Relaxed structures: R-3m B6As(10-11) on Fd-3m Si(110)

3 cells of B6As(10-11) on 4 of Si(110), with [1-10-1] along [001]; the film is strained by +2.3% and +2.2% in the plane and −0.9% along its normal. The learned potential PET-MAD placed the film on the substrate, for up to three pairs of terminations. DFT then relaxed up to 6 Å on each side of the interface, with the rest of the substrate held and the rest of the film rigid, and the same atoms of each slab alone.

The strained slab of R-3m B6As(10-11) alone (24 As and 144 B atoms), relaxed in r2SCAN+rVV10:
168
Lattice="0 5.431 0 -15.3612 0 0 0 0 32" pbc="T T F"
As -8.061 1.496 6.618
As -2.94 3.307 6.618
As -13.181 5.117 6.618
B -4.965 0.44 7.536
B -0.821 0.874 7.523
B -15.206 2.251 7.536
B -11.062 2.684 7.523
B -10.086 4.061 7.536
B -5.941 4.494 7.523
B -6.663 0.605 7.885
B -14.489 0.704 7.886
B -1.543 2.415 7.885
B -9.368 2.514 7.886
B -11.784 4.226 7.885
B -4.248 4.325 7.886
B -3.784 0.422 8.847
B -2.067 0.881 8.769
B -10.64 1.51 8.768
B -5.377 1.55 8.845
B -14.025 2.233 8.847
B -12.308 2.691 8.769
B -5.52 3.321 8.768
B -0.257 3.36 8.845
B -8.905 4.043 8.847
B -7.188 4.501 8.769
B -0.399 5.131 8.768
B -10.497 5.171 8.845
B -6.632 0.552 9.659
B -14.549 0.717 9.659
B -1.511 2.362 9.659
B -9.429 2.528 9.659
B -11.752 4.172 9.659
B -4.309 4.338 9.659
B -0.89 0.775 10.133
B -11.131 2.586 10.133
B -6.011 4.396 10.133
B -4.975 0.428 10.343
B -15.216 2.238 10.343
B -10.096 4.049 10.343
As -8.003 1.579 10.715
As -2.882 3.389 10.715
As -13.123 5.2 10.715
As -11.851 1.569 11.706
As -6.73 3.379 11.706
As -1.61 5.189 11.706
B -4.66 0.875 12.031
B -14.901 2.685 12.031
B -9.781 4.496 12.031
B -8.729 0.551 12.27
B -3.608 2.361 12.27
B -13.849 4.171 12.27
B -10.412 0.571 12.732
B -3.024 0.788 12.734
B -5.292 2.382 12.732
B -13.265 2.599 12.734
B -0.171 4.192 12.732
B -8.144 4.409 12.734
B -5.848 0.871 13.531
B -14.511 1.568 13.527
B -0.727 2.682 13.531
B -9.391 3.378 13.527
B -10.968 4.492 13.531
B -4.271 5.188 13.527
B -7.617 0.454 13.67
B -9.193 1.568 13.668
B -2.496 2.265 13.67
B -4.072 3.379 13.668
B -12.737 4.075 13.67
B -14.313 5.189 13.668
B -10.437 0.538 14.465
B -3.052 0.752 14.465
B -5.317 2.349 14.465
B -13.293 2.562 14.465
B -0.197 4.159 14.465
B -8.172 4.372 14.465
B -4.735 0.774 14.928
B -14.975 2.584 14.928
B -9.855 4.395 14.928
B -8.803 0.45 15.166
B -3.683 2.26 15.166
B -13.923 4.071 15.166
As -11.847 1.576 15.496
As -6.726 3.386 15.496
As -1.606 5.196 15.496
As -0.335 1.563 16.503
As -10.576 3.373 16.503
As -5.456 5.183 16.503
B -8.499 0.877 16.833
B -3.379 2.687 16.833
B -13.62 4.498 16.833
B -12.567 0.553 17.071
B -7.447 2.363 17.071
B -2.326 4.173 17.071
B -14.251 0.573 17.533
B -6.863 0.79 17.535
B -9.13 2.384 17.533
B -1.742 2.601 17.535
B -4.01 4.194 17.533
B -11.983 4.411 17.535
B -9.687 0.873 18.332
B -2.989 1.57 18.328
B -4.566 2.684 18.332
B -13.23 3.38 18.328
B -14.807 4.494 18.332
B -8.109 5.19 18.328
B -11.456 0.456 18.471
B -13.032 1.57 18.469
B -6.335 2.267 18.471
B -7.911 3.381 18.469
B -1.215 4.077 18.471
B -2.791 5.191 18.469
B -14.276 0.54 19.266
B -6.891 0.754 19.266
B -9.156 2.351 19.266
B -1.77 2.564 19.266
B -4.035 4.161 19.266
B -12.011 4.375 19.266
B -8.573 0.776 19.729
B -3.453 2.587 19.729
B -13.694 4.397 19.729
B -12.642 0.452 19.968
B -7.521 2.262 19.968
B -2.401 4.073 19.968
As -0.325 1.578 20.298
As -10.565 3.388 20.298
As -5.445 5.198 20.298
As -4.175 1.562 21.279
As -14.416 3.373 21.279
As -9.296 5.183 21.279
B -12.325 0.897 21.658
B -7.205 2.708 21.658
B -2.085 4.518 21.658
B -1.051 0.549 21.87
B -11.292 2.36 21.87
B -6.171 4.17 21.87
B -2.749 0.607 22.33
B -10.671 0.779 22.33
B -12.99 2.417 22.33
B -5.55 2.59 22.33
B -7.869 4.227 22.33
B -0.43 4.4 22.33
B -15.223 0.437 23.229
B -13.522 0.903 23.155
B -6.803 1.582 23.152
B -1.554 1.633 23.228
B -10.102 2.248 23.229
B -8.402 2.713 23.155
B -11.795 3.443 23.228
B -1.682 3.392 23.152
B -4.982 4.058 23.229
B -3.281 4.524 23.155
B -11.923 5.202 23.152
B -6.675 5.253 23.228
B -2.817 0.627 24.092
B -10.627 0.719 24.091
B -13.058 2.438 24.092
B -5.506 2.53 24.091
B -7.938 4.248 24.092
B -0.386 4.34 24.091
B -12.308 0.919 24.428
B -7.188 2.729 24.428
B -2.068 4.539 24.428
B -1.111 0.461 24.486
B -11.352 2.271 24.486
B -6.232 4.082 24.486
As -4.242 1.462 25.332
As -14.482 3.272 25.332
As -9.362 5.082 25.332
